Relaxed structures: amorphous SiO2/HfO2 with an oxide layer of 75% Ba and 25% Pr

Each slab has the added oxide between SiO2 below and HfO2 above. Learned potentials melted, quenched and relaxed it. DFT then relaxed only its middle, for up to 12 steps.

A slab (Ba6Hf24O105Pr2Si24), relaxed in r2SCAN:
161
Lattice="10.5 0 0 0 10.5 0 0 0 30" pbc="T T F"
O 2.121 7.28 5.45
O 0.8 4.905 5.466
O 0.813 2.128 5.811
O 10.127 7.461 5.821
O 3.674 9.359 5.755
O 4.831 1.484 5.859
O 3.021 3.514 5.927
Si 0.868 6.426 6.034
O 6.137 9.443 6.09
Si 1.425 3.586 6.214
O 0.05 10.174 6.224
Si 4.831 10.38 6.333
Si 3.241 7.932 6.422
Si 4.372 2.923 6.615
O 5.405 4.219 6.6
O 4.287 6.705 6.606
O 6.742 6.724 6.843
Si 9.913 8.779 6.774
Si 0.687 0.964 6.961
O 8.355 8.876 7.004
Si 6.857 8.357 7.086
Si 5.452 5.758 7.213
O 2.126 0.716 7.704
O 1.055 6.288 7.652
O 1.073 3.748 7.79
O 2.691 8.242 7.939
O 4.603 10.493 7.926
O 10.264 1.556 8.185
O 4.023 2.496 8.158
O 0.096 8.623 8.237
Si 1.317 7.613 8.542
Si 3.498 0.993 8.556
O 6.269 8.581 8.572
O 5.309 5.519 8.82
Si 0.381 2.865 8.944
O 9.506 3.577 9.589
O 3.44 0.553 10.1
O 1.449 2.627 10.063
O 1.383 7.462 10.139
Si 6.589 8.675 10.13
Si 6.088 5.65 10.272
O 7.149 4.417 10.475
O 7.883 9.591 10.494
O 6.848 7.089 10.576
Si 8.39 3.348 10.741
O 5.286 9.284 10.805
O 7.74 1.838 10.85
Ba 2.238 4.618 11.103
O 4.821 5.632 11.294
Si 3.979 10.093 11.315
Si 1.515 8.384 11.513
Si 7.883 0.325 11.614
O 0.793 9.828 11.581
O 3.07 8.748 11.686
O 9.054 3.652 12.209
O 9.252 0.425 12.447
O 4.005 0.454 12.644
O 1.101 7.22 12.568
O 6.751 0.034 12.653
Si 0.313 0.401 12.805
O 0.65 2.068 12.852
Si 4.807 5.278 12.947
O 3.788 4.053 13.028
Ba 5.81 2.339 13.092
Si 10.193 3.331 13.344
O 0.614 4.76 13.42
O 6.32 5.082 13.361
Ba 7.396 7.359 13.688
O 4.167 6.569 13.771
Si 0.619 6.379 13.9
O 0.777 10.234 14.17
O 9.755 6.926 14.463
Ba 3.174 9.621 14.575
O 9.683 3.059 14.826
O 1.843 6.631 14.983
O 7.014 1.667 15.169
Si 3.457 6.339 15.246
O 6.922 9.251 15.487
Si 6.59 0.307 15.94
O 3.619 4.97 16.021
O 4.101 7.563 16.135
Ba 1.671 3.171 16.259
O 5.015 0.078 16.378
Ba 9.682 8.939 16.449
Hf 8.646 2.353 16.509
O 10.491 1.271 16.849
O 8.022 4.113 16.965
O 7.136 6.962 16.998
O 7.729 0.517 17.102
Hf 5.773 8.308 17.121
Pr 3.937 5.558 18.369
Hf 7.741 5.554 18.426
O 2.211 1.941 18.454
O 9.7 7.228 18.49
O 1.882 4.471 18.59
O 1.895 9.8 18.594
O 9.027 2.072 18.669
O 6.187 9.626 18.668
Pr 4.049 0.551 18.763
Hf 0.469 0.797 18.826
O 5.986 1.867 18.76
O 5.995 4.625 18.758
O 5.026 7.497 18.826
O 9.494 4.695 18.936
O 9.306 9.919 18.862
O 2.287 7.085 19.049
Hf 7.575 0.687 19.229
Hf 0.586 5.946 19.332
O 7.543 7.247 20.003
Hf 2.279 3.197 20.25
Hf 9.278 8.42 20.24
Hf 5.82 3.248 20.289
Hf 5.959 8.427 20.349
Hf 2.063 8.639 20.283
O 0.5 2.091 20.385
O 3.999 2.096 20.449
Hf 9.232 3.275 20.369
O 3.96 4.603 20.643
O 4.01 9.454 20.635
O 7.555 2.023 20.746
O 7.572 4.555 20.736
O 0.434 7.34 20.778
O 7.523 9.751 20.805
O 0.489 9.879 20.762
O 0.598 4.579 20.857
O 2.27 3.387 22.423
O 5.768 3.389 22.425
O 9.269 3.383 22.427
O 2.27 8.635 22.439
O 5.768 8.636 22.439
O 9.269 8.633 22.438
O 2.27 0.661 22.627
O 5.772 0.661 22.629
O 9.27 0.656 22.631
O 2.269 5.913 22.624
O 5.775 5.913 22.629
O 9.272 5.911 22.625
Hf 0.52 4.799 22.909
Hf 4.021 4.801 22.909
Hf 7.522 4.799 22.912
Hf 0.521 10.047 22.922
Hf 4.02 10.048 22.922
Hf 7.519 10.047 22.924
Hf 2.271 2.138 24.008
Hf 5.771 2.137 24.01
Hf 9.271 2.133 24.011
Hf 2.271 7.38 24.018
Hf 5.772 7.382 24.02
Hf 9.272 7.379 24.018
O 0.521 0.989 24.441
O 4.021 0.99 24.439
O 7.521 0.988 24.444
O 0.523 3.428 24.38
O 4.017 3.429 24.38
O 7.516 3.426 24.382
O 0.52 6.233 24.44
O 4.02 6.234 24.438
O 7.526 6.233 24.443
O 0.521 8.674 24.394
O 4.019 8.675 24.394
O 7.516 8.673 24.396

A slab (Ba6Hf24O105Pr2Si24), relaxed in r2SCAN:
161
Lattice="10.5 0 0 0 10.5 0 0 0 30" pbc="T T F"
O 8.537 1.519 5.491
O 7.627 9.33 5.527
O 7.318 6.586 5.593
O 9.685 7.836 5.723
O 0.241 3.421 5.833
O 8.149 4.062 5.766
O 1.026 5.926 5.997
Si 9.214 2.897 6.15
O 5.529 4.662 6.137
Si 7.677 0.293 6.221
Si 8.112 7.9 6.157
Si 7.079 5.138 6.327
O 2.837 4.144 6.385
Si 1.261 4.443 6.634
Si 0.442 7.311 6.575
O 6.146 0.677 6.655
O 1.574 8.473 6.841
Si 4.309 4.074 7.063
O 4.557 2.524 7.375
O 8.451 0.153 7.639
O 9.367 2.627 7.748
O 7.882 7.853 7.778
O 7.405 5.312 7.919
Si 5.653 1.527 7.974
O 10.353 6.924 8.026
O 3.285 7.091 8.139
Si 2.449 8.462 8.225
O 0.984 4.418 8.254
Si 8.473 1.536 8.508
O 4.376 4.827 8.498
O 7.002 2.208 8.577
O 3.362 9.729 8.573
Si 7.291 6.694 8.767
O 5.745 7.101 8.915
Si 4.351 6.326 9.074
O 5.048 0.891 9.334
O 1.472 8.312 9.48
Si 0.185 7.347 9.569
Si 0.746 4.441 9.85
Si 3.853 10.462 9.949
O 8.887 1.285 10.038
O 8.086 6.358 10.103
O 9.95 3.604 10.309
O 0.472 5.96 10.324
O 2.581 0.783 10.526
O 9.737 8.241 10.525
O 3.811 6.405 10.597
O 1.975 3.894 10.754
Si 9.578 2.269 11.162
O 4.449 9.594 11.182
O 6.054 5.549 11.359
Ba 6.238 2.814 11.474
Si 7.426 6.402 11.597
O 0.403 1.545 11.677
Si 1.63 0.552 11.813
O 7.109 7.968 11.841
O 1.106 9.525 11.85
Si 4.568 5.887 11.961
Si 10.182 8.764 12.003
O 4.043 4.34 12.24
Si 2.42 4.288 12.283
O 8.663 2.644 12.395
O 4.603 1.397 12.455
O 9.021 9.796 12.49
Si 4.956 10.359 12.612
O 8.184 5.657 12.743
O 6.623 10.401 12.654
O 1.852 5.686 12.79
Si 7.573 9.124 12.863
O 10.336 7.676 13.144
O 2.243 0.691 13.307
O 4.572 6.755 13.258
O 1.809 3.238 13.379
Pr 10.196 5.369 13.614
O 4.562 9.548 13.926
Ba 2.403 8.159 13.98
Si 2.328 1.98 14.324
O 7.657 8.472 14.339
Ba 8.991 1.661 14.82
O 3.612 2.389 15.157
O 1.183 1.697 15.452
O 9.97 4.031 15.537
Ba 5.688 7.011 15.53
O 0.118 9.708 15.499
O 6.722 2.785 15.627
O 10.044 6.676 15.672
Hf 9.165 8.481 15.735
Ba 5.264 0.58 15.948
O 3.05 6.824 16.219
O 7.778 10.16 16.383
O 2.956 9.815 16.596
O 7.478 5.506 16.672
Ba 2.59 4.211 16.762
Hf 1.209 0.257 16.903
Hf 9.427 5.215 16.931
Hf 6.673 3.68 17.273
O 9.844 0.879 17.612
Hf 2.978 8.071 17.685
O 8.95 8.263 17.726
O 8.571 3.529 18.024
O 4.998 4.741 17.983
O 4.959 8.296 18
O 1.09 8.924 18.164
Hf 8.395 10.081 18.204
O 5.966 2.011 18.27
O 0.401 4.711 18.311
O 1.554 1.804 18.353
Hf 10.008 2.464 18.95
O 2.74 6.362 19.176
O 6.808 9.934 19.386
O 8.477 1.413 19.726
Hf 4.503 5.104 19.84
O 3.144 9.166 19.781
Hf 5.177 8.823 19.889
Hf 6.504 1.558 20.091
O 2.867 3.933 20.058
Hf 1.238 5.207 20.085
Hf 1.22 8.769 20.16
Pr 2.711 1.542 20.337
O 0.512 0.027 20.589
O 0.198 3.437 20.616
O 5.469 3.408 20.59
O 5.216 6.922 20.579
O 0.339 6.984 20.62
O 4.938 0.308 20.667
O 1.472 1.747 22.304
O 6.719 1.752 22.283
O 1.47 5.251 22.307
O 6.718 5.256 22.286
O 1.472 8.754 22.305
O 6.717 8.762 22.282
O 9.444 1.748 22.491
O 4.19 1.754 22.487
O 4.188 5.255 22.484
O 9.445 5.252 22.494
O 4.188 8.755 22.485
O 9.444 8.751 22.489
Hf 0.062 0 22.786
Hf 5.307 0.005 22.766
Hf 0.059 3.5 22.789
Hf 5.306 3.505 22.767
Hf 0.06 7.003 22.788
Hf 5.305 7.006 22.765
Hf 7.967 1.75 23.872
Hf 2.726 1.751 23.886
Hf 2.727 5.253 23.886
Hf 7.968 5.253 23.873
Hf 2.727 8.753 23.887
Hf 7.968 8.754 23.871
O 6.675 0.009 24.243
O 6.674 3.507 24.24
O 6.675 7.012 24.236
O 1.431 0.004 24.263
O 3.876 0.002 24.303
O 9.117 -0.001 24.305
O 1.43 3.502 24.263
O 3.874 3.504 24.301
O 9.114 3.5 24.304
O 1.431 7.004 24.263
O 3.875 7.003 24.302
O 9.115 7.003 24.306

A slab (Ba6Hf24O105Pr2Si24), relaxed in r2SCAN:
161
Lattice="10.5 0 0 0 10.5 0 0 0 30" pbc="T T F"
O 0.289 7.352 5.433
O 8.168 8.371 5.432
O 7.539 0.433 5.591
O 8.546 5.795 5.641
O 2.95 8.216 5.638
O 5.524 9.154 5.563
O 7.878 3.098 5.967
Si 9.219 7.242 5.966
Si 7.068 9.426 6.033
O 3.415 0.221 6.294
O 10.325 4.081 6.338
Si 4.06 9.236 6.293
O 9.895 1.526 6.36
Si 1.636 7.568 6.359
Si 8.265 1.59 6.468
O 1.94 2.366 6.487
Si 8.732 4.411 6.46
Si 0.412 2.685 6.903
O 2.099 6.208 7.132
Si 2.875 1.327 7.337
O 1.203 8.597 7.549
O 9.375 7.399 7.583
O 7.112 9.356 7.665
O 4.313 8.902 7.844
O 7.849 1.303 8.047
O 4.19 2.051 7.983
O 8.316 4.594 8.004
Si 10.303 8.498 8.347
O 9.588 9.929 8.297
O 1.874 0.763 8.527
O 0.317 2.795 8.532
O 5.764 4.244 8.533
O 3.12 4.274 8.557
Si 2.657 5.803 8.607
Si 8.041 10.284 8.633
Si 4.426 3.384 8.886
O 3.954 6.67 9.063
Si 7.251 4.431 9.256
Si 4.014 8.28 9.283
Si 0.837 1.607 9.563
O 1.563 6.109 9.739
O 0.047 8.152 9.915
O 7.706 3.085 10.11
O 2.645 8.55 10.134
O 7.54 10.104 10.123
O 5.218 8.723 10.241
O 9.884 1.475 10.319
O 7.13 5.668 10.257
O 4.419 2.932 10.427
Si 1.44 7.522 10.581
O 1.808 1.485 10.901
Si 9.036 2.766 11.006
Si 6.24 9.735 11.025
O 5.456 0.614 11.41
O 9.809 4.098 11.411
Ba 9.025 6.583 11.625
Si 4.907 2.121 11.736
Ba 5.311 6.401 12.105
O 1.235 7.179 12.097
O 6.756 8.877 12.246
Si 1.989 1.486 12.514
O 8.691 1.98 12.475
O 5.849 3.024 12.626
O 3.542 1.925 12.695
O 0.818 2.486 13.093
O 1.745 0.159 13.472
Si 9.797 2.179 13.624
Ba 1.215 5.159 13.861
O 3.963 5.507 14.078
O 9.06 6.436 14.185
O 6.434 7.245 14.35
Ba 7.141 10.001 14.42
O 9.899 0.768 14.503
O 9.469 3.416 14.648
Pr 4.874 3.436 14.675
Si 0.883 0.06 14.874
O 2.606 3.22 15.018
O 7.12 4.829 14.993
Si 7.681 6.454 14.974
O 7.306 2.196 15.447
Si 8.063 3.616 15.498
O 0.741 9.105 15.564
O 4.407 1.178 16.069
Ba 4.295 6.964 16.078
O 1.412 0.879 16.19
O 7.783 6.911 16.542
O 5.809 9.115 16.599
Hf 2.706 2.489 16.767
O 8.63 9.648 16.91
O 8.43 3.868 17.066
O 4.432 3.814 17.177
Pr 8.6 1.346 17.369
Hf 4.694 0.022 17.552
O 1.369 3.649 17.598
O 2.999 9.238 17.621
Hf 1.033 9.553 17.557
Hf 7.385 8.414 17.728
O 6.507 0.727 18.454
O 3.26 1.23 18.525
O 0.026 0.534 18.555
O 3.156 5.863 18.566
O 6.597 5.79 18.676
Hf 8.207 4.497 18.991
Hf 4.8 4.674 18.952
O 10.077 5.384 18.961
O 0.637 8.181 18.989
Hf 1.625 4.632 19.267
O 5.755 8.408 19.265
O 8.771 2.594 19.443
O 8.358 7.929 19.509
O 6.383 3.427 19.683
O 3.425 3.656 19.979
Ba 3.143 8.02 20.132
Hf 10.061 6.964 20.204
Hf 6.674 1.559 20.298
O 1.08 2.893 20.29
Hf 10.227 1.406 20.352
Hf 2.952 1.772 20.404
Hf 6.61 7.019 20.379
O 4.834 0.829 20.819
O 8.306 5.704 20.818
O 4.977 5.918 20.8
O 1.285 5.991 20.834
O 1.469 0.391 20.886
O 8.364 0.544 20.888
O 3.118 1.805 22.508
O 6.614 1.802 22.506
O 10.118 1.8 22.506
O 3.111 7.053 22.502
O 6.617 7.051 22.504
O 10.12 7.05 22.504
O 3.116 4.527 22.698
O 6.618 4.525 22.698
O 10.117 4.522 22.694
O 3.117 9.779 22.699
O 6.617 9.775 22.696
O 10.117 9.775 22.695
Hf 1.368 0.395 22.989
Hf 4.868 0.396 22.99
Hf 8.368 0.393 22.989
Hf 1.366 5.645 22.986
Hf 4.867 5.643 22.986
Hf 8.369 5.642 22.987
Hf 3.116 3.059 24.091
Hf 6.617 3.057 24.089
Hf 10.117 3.058 24.088
Hf 3.115 8.307 24.087
Hf 6.616 8.308 24.086
Hf 10.117 8.307 24.087
O 1.367 1.767 24.462
O 4.868 1.768 24.463
O 8.366 1.766 24.458
O 1.365 4.209 24.515
O 4.866 4.209 24.516
O 8.368 4.208 24.517
O 1.366 7.016 24.46
O 4.863 7.018 24.453
O 8.369 7.016 24.456
O 1.366 9.458 24.516
O 4.867 9.458 24.516
O 8.366 9.457 24.515

A slab (Ba6Hf24O105Pr2Si24), relaxed in r2SCAN:
161
Lattice="10.5 0 0 0 10.5 0 0 0 30" pbc="T T F"
O 8.62 4.161 5.437
O 5.714 4.137 5.629
O 0.747 5.16 5.595
O 2.702 7.331 5.722
O 5.277 7.773 5.909
O 7.341 6.293 6.046
O 3.892 2.138 6.057
Si 7.195 4.681 6.107
O 3.81 9.864 6.234
Si 10.064 4.243 6.257
O 3.202 4.806 6.345
Si 2.022 5.938 6.312
Si 4.367 3.67 6.48
Si 3.845 8.242 6.477
O 0.061 2.708 6.606
O 7.486 8.92 6.695
Si 6.628 7.547 6.763
O 9.301 0.423 6.875
Si 3.911 0.792 7.015
Si 8.727 9.537 7.526
O 7.202 4.192 7.645
O 9.757 8.275 7.608
Si 9.943 1.676 7.73
O 9.688 4.899 7.708
O 1.394 6.51 7.694
O 2.667 0.768 8.026
O 5.21 1.019 8.011
O 4.679 3.568 8.069
O 3.847 7.892 8.081
O 6.277 7.185 8.33
Si 0.535 7.675 8.415
Si 8.517 4.153 8.565
O 8.979 2.593 8.682
O 1.433 8.998 8.659
O 0.371 0.977 8.861
Si 5.148 2.332 8.998
O 8.257 10.079 8.977
Si 1.675 0.043 9.063
Si 4.896 7.31 9.187
O 6.54 2.398 9.788
O 0.005 6.892 9.764
O 4.617 5.988 10.001
O 8.337 4.659 10.089
O 4.029 2.292 10.187
O 4.782 8.549 10.298
Si 8.909 10.328 10.492
O 2.158 0.196 10.556
Ba 2.247 4.857 10.572
O 9.829 9.054 10.738
Si 9.604 7.476 11.075
O 7.446 0.223 11.161
Si 6.976 1.774 11.225
O 8.041 7.254 11.216
O 9.831 0.907 11.346
O 2.367 7.675 11.409
O 0.033 3.944 11.561
Si 8.961 4.108 11.578
Si 3.848 8.302 11.608
Si 4.327 2.521 11.805
O 8.039 2.756 11.829
Pr 6.273 5.709 11.98
Si 2.477 0.339 12.113
O 4.518 4.047 12.084
O 5.656 1.627 12.179
O 3.691 9.779 12.341
O 0.06 7.093 12.381
O 3.046 1.811 12.517
O 4.701 7.414 12.634
O 8.403 5.027 12.772
Si 1.622 7.148 12.839
O 1.206 0.053 13.03
Si 10.146 0.633 12.957
O 2.268 5.692 13.165
Ba 6.259 9.475 13.204
O 9.19 9.832 13.297
O 10.001 1.776 14.036
O 2.149 7.987 14.092
Ba 0.197 4.224 14.321
O 5.803 5.804 14.354
O 8.291 7.586 14.364
Hf 3.898 6.666 14.691
Si 8.858 9.06 14.704
O 4.566 8.453 15.25
O 7.591 9.866 15.333
Hf 7.652 5.905 15.378
O 8.443 4.172 15.546
O 10.152 9.134 15.672
Ba 2.319 9.59 16.12
O 2.988 6.087 16.315
Ba 8.237 1.794 16.537
O 9.247 6.546 16.818
O 6.548 6.611 16.863
Pr 6.001 8.922 16.99
O 5.976 0.843 17.307
Hf 9.819 8.368 17.52
O 0.957 4.521 18.135
O 8.151 9.325 18.084
O 4.47 4.595 18.315
O 0.886 7.1 18.295
O 0.737 9.642 18.261
Hf 2.608 5.839 18.43
O 4.328 7.091 18.432
O 4.203 9.633 18.401
O 7.834 4.81 18.485
Hf 9.83 5.557 18.616
Hf 6.02 5.888 18.656
Hf 5.175 0.839 19.047
O 8.959 2.228 19.003
O 3.55 1.963 19.265
O 9.36 7.463 19.543
O 6.351 7.601 19.723
Ba 0.911 2.229 19.808
O 6.139 2.367 19.921
Hf 7.887 3.448 20.007
Hf 4.37 3.595 20.048
Hf 4.237 8.413 20.003
Hf 1.002 8.649 20.026
O 2.55 7.298 20.113
Hf 7.959 8.883 20.061
O 2.712 4.661 20.362
O 6.096 10.031 20.419
O 9.567 4.662 20.461
O 6.073 4.844 20.498
O 2.589 9.832 20.529
O 9.697 9.87 20.573
O 0.874 3.465 22.149
O 4.372 3.471 22.147
O 7.88 3.465 22.149
O 0.877 8.714 22.157
O 4.376 8.719 22.154
O 7.885 8.714 22.158
O 4.374 0.744 22.346
O 0.875 5.993 22.35
O 4.377 5.997 22.342
O 7.877 5.994 22.346
O 0.873 0.743 22.352
O 7.877 0.741 22.351
Hf 2.626 4.883 22.631
Hf 6.125 4.884 22.63
Hf 9.626 4.88 22.635
Hf 2.623 10.131 22.639
Hf 6.124 10.132 22.639
Hf 9.626 10.129 22.643
Hf 0.873 2.22 23.737
Hf 4.373 2.22 23.731
Hf 7.875 2.218 23.735
Hf 0.876 7.466 23.741
Hf 4.378 7.467 23.737
Hf 7.879 7.465 23.74
O 2.623 3.515 24.105
O 6.122 3.514 24.101
O 9.624 3.514 24.11
O 2.625 8.763 24.113
O 6.128 8.763 24.11
O 9.629 8.761 24.12
O 2.624 1.075 24.161
O 6.122 1.074 24.159
O 9.623 1.072 24.165
O 2.63 6.32 24.159
O 6.126 6.321 24.158
O 9.625 6.319 24.163

A slab (Ba6Hf24O105Pr2Si24), relaxed in r2SCAN:
161
Lattice="10.5 0 0 0 10.5 0 0 0 30" pbc="T T F"
O 6.755 5.609 5.5
O 3.919 6.022 5.49
O 9.316 6.219 5.507
O 10.026 8.776 5.506
O 8.464 3.611 5.674
O 1.366 6.71 5.672
O 8.96 0.891 5.889
Si 8.218 5.173 6.073
Si 10.4 7.28 6.074
O 2.693 2.35 6.187
O 5.055 3.831 6.241
Si 5.292 5.45 6.173
O 0.951 0.298 6.354
Si 9.948 10.167 6.356
Si 2.692 6.386 6.524
Si 8.991 2.382 6.593
O 4.995 1.237 6.881
Si 4.161 2.634 6.858
O 0.071 2.704 6.865
Si 1.38 1.749 6.952
O 3.12 7.67 7.418
O 5.401 6.365 7.54
O 5.299 9.043 7.492
O 2.547 5.173 7.617
O 8.339 5.241 7.692
O 10.437 7.407 7.705
O 8.08 2.36 7.947
O 9.418 9.768 7.855
Si 5.199 0.071 8.007
Si 4.609 7.704 8.075
O 3.86 3.095 8.381
O 1.715 1.569 8.516
O 6.625 0.3 8.715
Si 9.597 8.398 8.705
Si 3.162 4.442 8.945
O 3.906 0.121 8.986
O 8.208 7.57 8.974
Si 8.342 5.941 9.133
Si 7.32 1.694 9.158
Si 2.458 0.599 9.611
O 6.226 2.787 9.652
O 4.687 7.802 9.678
O 1.872 4.502 9.903
O 9.707 5.388 9.875
O 4.439 4.855 9.963
O 7.071 5.326 9.957
O 1.925 9.696 10.05
O 10.064 8.584 10.19
O 8.445 1.413 10.258
Si 5.937 4.237 10.32
Si 0.474 4.805 10.715
O 2.28 1.544 11.004
Si 4.896 8.084 11.244
O 0.164 3.33 11.338
Pr 1.25 8.203 11.527
Si 8.714 0.906 11.742
O 6.435 7.611 11.736
O 5.247 9.652 11.834
Si 1.011 2.058 11.937
O 6.001 3.909 11.929
O 0.837 5.859 11.877
O 8.006 9.959 11.916
O 10.309 0.903 12.042
O 3.62 7.536 12.026
Si 6.729 9.106 12.424
O 7.972 1.971 12.747
Si 6.837 3.123 13.119
Ba 2.999 5.463 13.323
O 1.584 2.382 13.406
O 1.238 9.152 13.628
Ba 3.325 0.181 13.841
O 5.733 2.289 14
O 7.652 4.228 13.967
O 6.905 8.897 13.992
Ba 8.436 6.746 14.239
O 1.389 6.805 14.909
Ba 9.835 2.804 15.104
Si 1.189 8.402 15.071
O 9.127 0.422 15.209
O 4.454 6.496 15.32
Pr 6.741 0.599 15.476
O 10.129 8.501 15.676
O 4.955 9.704 15.652
Ba 5.56 4.209 15.857
O 2.16 9.31 16.013
Hf 5.418 7.899 16.273
Si 9.255 9.729 16.267
O 7.058 6.302 16.366
O 7.657 2.554 16.514
O 7.737 9.121 16.54
Ba 2.325 5.939 17.312
O 3.962 7.958 17.71
O 9.512 10.262 17.789
O 1.017 3.676 17.934
O 3.782 3.828 17.9
O 3.892 0.831 17.985
O 1.35 0.719 18.139
Hf 2.563 9.517 18.071
O 6.308 4.258 18.246
O 1.208 8.016 18.168
O 6.738 0.662 18.273
Hf 7.464 6.019 18.33
O 6.316 7.826 18.27
Hf 2.568 2.35 18.544
Hf 7.608 2.651 18.482
O 8.829 4.528 18.574
O 8.864 7.422 18.671
Hf 7.759 9.323 18.703
O 9.259 2.198 19.498
Hf 10.46 0.558 19.643
Hf 10.481 4.014 19.595
Hf 5.101 0.687 19.667
Hf 4.871 4.232 19.701
O 3.856 5.969 19.695
Hf 4.87 7.698 19.724
Hf 0.028 7.818 19.716
O 3.863 9.474 19.769
O 0.722 5.89 20.028
O 3.871 2.415 20.076
O 6.382 2.463 20.138
O 6.424 6.002 20.142
O 9.172 9.513 20.118
O 1.209 2.39 20.185
O 1.249 9.496 20.179
O 6.369 9.459 20.21
O 5.228 0.691 21.823
O 10.479 0.696 21.821
O 5.232 4.191 21.824
O 10.482 4.197 21.822
O 5.234 7.696 21.826
O 10.485 7.689 21.824
O 2.503 0.69 22.017
O 7.753 0.692 22.02
O 2.507 4.191 22.019
O 7.757 4.192 22.018
O 2.512 7.69 22.017
O 7.759 7.689 22.019
Hf 1.389 2.441 22.304
Hf 6.639 2.442 22.307
Hf 1.391 5.942 22.308
Hf 6.643 5.941 22.308
Hf 1.392 9.439 22.304
Hf 6.64 9.44 22.308
Hf 3.974 0.69 23.406
Hf 9.224 0.691 23.405
Hf 3.975 4.189 23.407
Hf 9.226 4.191 23.407
Hf 3.978 7.69 23.409
Hf 9.228 7.69 23.408
O 0.016 2.444 23.773
O 2.825 2.439 23.833
O 5.266 2.441 23.776
O 8.076 2.443 23.834
O 0.02 5.941 23.779
O 2.828 5.941 23.837
O 5.269 5.939 23.777
O 8.079 5.941 23.836
O 0.018 9.443 23.772
O 2.827 9.439 23.833
O 5.269 9.442 23.781
O 8.078 9.44 23.834

A slab (Ba6Hf24O105Pr2Si24), relaxed in r2SCAN:
161
Lattice="10.5 0 0 0 10.5 0 0 0 30" pbc="T T F"
O 10.09 9.16 5.35
O 9.346 1.275 5.434
O 10.116 6.56 5.419
O 9.196 4.045 5.566
O 2.081 8.043 5.659
Si 0.441 7.893 5.931
O 7.469 5.895 6.1
Si 9.2 10.285 6.126
Si 9.087 5.543 6.211
O 4.703 9.292 6.25
O 7.614 9.796 6.222
O 5.853 1.203 6.416
Si 9.341 2.633 6.355
O 4.55 5.86 6.406
Si 3.198 8.731 6.731
Si 6.062 10.117 6.761
O 5.995 3.833 6.877
Si 6.083 5.442 6.873
O 8.076 2.392 7.334
O 0.166 2.857 7.257
O 2.293 9.936 7.326
Si 6.465 2.39 7.359
O 10.027 10.475 7.531
Si 3.392 6.002 7.608
O 0.282 7.858 7.573
O 1.754 5.787 7.674
O 9.614 5.577 7.787
O 3.493 7.612 7.884
Si 1.002 10.329 8.225
O 6.267 6.156 8.316
Si 0.398 6.431 8.383
O 6.15 9.936 8.378
O 3.85 4.76 8.577
O 1.461 1.271 8.807
Si 0.568 2.601 8.799
O 6.029 2.026 8.877
O 1.565 3.691 9.413
Si 6.358 0.567 9.502
O 0.932 9.408 9.553
O 9.737 2.493 9.715
Si 6.422 6.771 9.818
Si 3.093 4.022 9.858
O 0.262 6.482 9.977
O 7.86 0.587 10.127
O 7.322 8.013 10.199
O 3.804 2.714 10.571
O 7.032 5.423 10.597
O 4.958 7.021 10.607
O 5.318 0.448 10.717
Si 9.084 1.459 10.746
O 2.917 5.136 10.981
Si 0.781 9.733 11.129
O 10.122 0.398 11.338
Si 4.758 1.762 11.502
Si 10.451 6.869 11.524
O 10.413 8.462 11.725
O 6.038 2.683 11.957
O 2.011 10.091 12.001
O 8.612 2.218 12.079
Si 7.524 5.787 12.072
O 8.996 6.461 12.121
Si 4.903 7.322 12.203
Si 2.485 5.434 12.512
O 1.075 6.244 12.478
Ba 7.764 9.242 12.457
O 4.867 8.882 12.615
O 6.397 6.774 12.788
O 4.168 1.106 12.869
Si 7.386 2.876 12.886
O 7.626 4.485 12.992
O 3.718 6.483 12.954
O 2.412 4.184 13.471
Si 4.689 10.168 13.694
Ba 1.552 0.953 13.992
O 6.166 10.412 14.239
Ba 4.831 3.952 14.256
O 7.236 2.459 14.382
O 3.53 9.941 14.761
O 4.83 5.508 16.067
O 8.313 9.562 16.24
O 1.146 10.245 16.275
Pr 7.014 1.247 16.373
O 9.33 1.572 16.396
O 4.771 2.536 16.417
Ba 9.643 4.129 16.449
Ba 2.88 6.967 16.659
Hf 9.906 10.319 17.128
Ba 3.599 0.334 17.226
O 0.644 6.072 17.239
O 7.141 3.73 17.336
Hf 5.082 4.226 17.543
Pr 7.432 7.78 17.567
O 5.63 9.249 17.959
O 3.142 4.469 18.214
O 8.764 5.965 18.447
O 9.65 8.523 18.446
O 5.939 6.158 18.474
O 9.461 3.41 18.881
O 9.358 0.508 19.037
O 5.88 1.132 18.971
Hf 0.101 6.639 19.032
O 2.255 7.013 19.147
Hf 7.728 4.386 19.237
O 2.416 9.952 19.494
O 5.687 3.971 19.558
O 7.335 8.274 19.907
Hf 5.848 9.736 19.888
O 1.151 2.691 20.019
Hf 2.479 4.444 20.039
Hf 9.601 2.071 20.309
Hf 9.238 9.357 20.313
Hf 5.7 6.501 20.4
O 3.633 2.775 20.47
O 4.543 8.243 20.474
Hf 2.34 1.182 20.556
Hf 5.681 2.266 20.562
O 7.712 2.797 20.636
O 0.725 5.368 20.611
O 0.372 8.176 20.647
Hf 2.427 8.232 20.593
O 7.408 5.586 20.932
O 7.586 0.055 20.972
O 0.401 0.387 21.022
O 4.335 0.41 20.985
O 3.976 5.559 20.961
O 2.321 1.636 22.577
O 5.833 1.631 22.582
O 9.333 1.636 22.579
O 2.316 6.884 22.574
O 5.832 6.881 22.576
O 9.32 6.886 22.577
O 2.322 4.36 22.768
O 5.824 4.355 22.766
O 9.322 4.359 22.77
O 2.327 9.611 22.764
O 5.83 9.608 22.769
O 9.328 9.609 22.774
Hf 0.577 0.231 23.061
Hf 4.078 0.227 23.061
Hf 7.58 0.226 23.063
Hf 0.571 5.479 23.058
Hf 4.073 5.474 23.055
Hf 7.573 5.478 23.06
Hf 2.322 2.894 24.159
Hf 5.825 2.893 24.161
Hf 9.325 2.893 24.161
Hf 2.324 8.144 24.154
Hf 5.827 8.14 24.158
Hf 9.326 8.141 24.162
O 0.578 1.602 24.535
O 4.075 1.602 24.528
O 7.581 1.603 24.532
O 0.571 6.852 24.53
O 4.074 6.851 24.52
O 7.575 6.851 24.534
O 0.572 4.045 24.588
O 4.074 4.043 24.586
O 7.571 4.044 24.59
O 0.58 9.294 24.588
O 4.075 9.291 24.586
O 7.575 9.293 24.591
